Relaxed point defects in NiMgSiO4 (Imma)

Each is one defect in a periodic cell, named by the atoms that it adds and removes. Nearby atoms may have rearranged, and its site needn't be the most stable one. Unless it was free, the lattice is the bulk crystal's, which may come from another functional.

One Ni vacancy (Mg16Ni15O64Si16, net moment 0.5 μB), relaxed in r2SCAN+U:
111
Lattice="0 11.3285 0 -5.7322 5.6642 -8.0515 0 -11.3285 16.103" pbc="T T T"
Ni -5.73 14.269 -8.006
O -5.73 8.516 -6.017
O -5.73 11.25 -5.998
Mg -4.301 12.729 -6.04
O -5.73 14.192 -5.964
O -5.73 5.578 -5.899
Si -5.73 9.874 -5.076
Si -5.73 4.228 -5.031
O -4.358 4.219 -4.064
O -4.38 9.897 -4.094
Ni -2.863 5.673 -4.022
O -4.369 7.079 -3.974
O -4.377 12.732 -3.97
Si -5.73 7.079 -3.016
Si -5.73 12.734 -3
O -5.73 2.771 -2.064
O -5.73 5.719 -2.064
O -5.73 8.432 -2.063
O -5.73 11.374 -2.062
O -2.881 2.793 -2.003
Mg -4.297 4.257 -2.009
O -2.861 5.734 -1.965
O -2.854 8.455 -1.969
Mg -4.295 9.906 -2.014
O -2.891 11.401 -1.98
Mg -1.402 10.012 -1.922
Si -2.886 1.435 -1.043
Si -2.85 7.097 -1.024
O -4.241 1.424 -0.069
O -1.571 1.486 -0.088
O -4.21 7.083 -0.057
O -1.499 7.09 -0.052
Ni -5.73 0 0
Ni -5.73 2.836 0
Ni -5.73 5.664 0
Ni -5.73 8.492 0
O -4.21 4.246 0.057
O -1.499 4.239 0.052
O -1.571 9.843 0.088
O -4.241 9.905 0.069
Si -2.85 4.231 1.024
Si -2.886 9.893 1.043
Mg -1.402 1.317 1.922
O -2.891 -0.072 1.98
Mg -4.295 1.423 2.014
O -2.854 2.874 1.969
O -2.861 5.595 1.965
Mg -4.297 7.071 2.009
Mg -1.428 7.065 2.011
O -2.881 8.535 2.003
O -5.73 -0.046 2.062
O -5.73 2.896 2.063
O -5.73 5.609 2.064
O -5.73 8.558 2.064
Si -5.73 -1.405 3
Si -5.73 4.25 3.016
Ni -2.864 -2.832 4.026
O -4.377 -1.403 3.97
O -1.371 -1.445 3.988
Ni -2.865 0.009 4.029
Ni -2.864 2.832 4.026
O -4.369 4.249 3.974
O -1.348 4.232 3.957
Ni -2.863 5.655 4.022
O -4.38 1.432 4.094
O -1.359 1.415 4.078
O -4.358 7.109 4.064
O -1.351 7.068 4.082
Si -5.73 7.101 5.031
Si -5.73 1.455 5.076
O -5.73 5.751 5.899
O -5.73 -2.863 5.964
O -2.848 -2.871 6.049
Mg -4.301 -1.4 6.04
Mg -1.431 -1.407 6.043
O -5.73 0.079 5.998
O -5.73 2.813 6.017
Mg -1.433 4.241 6.037
O -2.867 0.07 6.086
O -2.874 2.791 6.082
Mg -4.327 4.347 6.128
O -2.838 5.736 6.072
Si -2.842 -4.229 7.009
Si -2.878 1.433 7.027
O -4.157 -4.179 7.964
O -1.487 -4.241 7.982
Ni -5.73 -2.94 8.006
O -4.229 1.425 8
O -1.518 1.419 7.994
O -4.229 -1.425 8.103
O -1.518 -1.419 8.109
Ni -5.73 0 8.052
O -4.157 4.179 8.14
O -1.487 4.241 8.121
Si -2.878 -1.433 9.076
Si -2.842 4.229 9.094
O -2.838 -5.736 10.031
Mg -4.327 -4.347 9.975
O -2.874 -2.791 10.021
O -2.867 -0.07 10.017
Mg -1.433 -4.241 10.066
Mg -1.431 1.407 10.06
O -2.848 2.871 10.054
O -1.351 -7.068 12.021
O -1.359 -1.415 12.025
Ni -2.864 -8.496 12.077
O -1.348 -4.232 12.146
Ni -2.864 -2.832 12.077
Ni -2.865 -0.009 12.074
O -1.371 1.445 12.115
Mg -1.428 -7.065 14.092
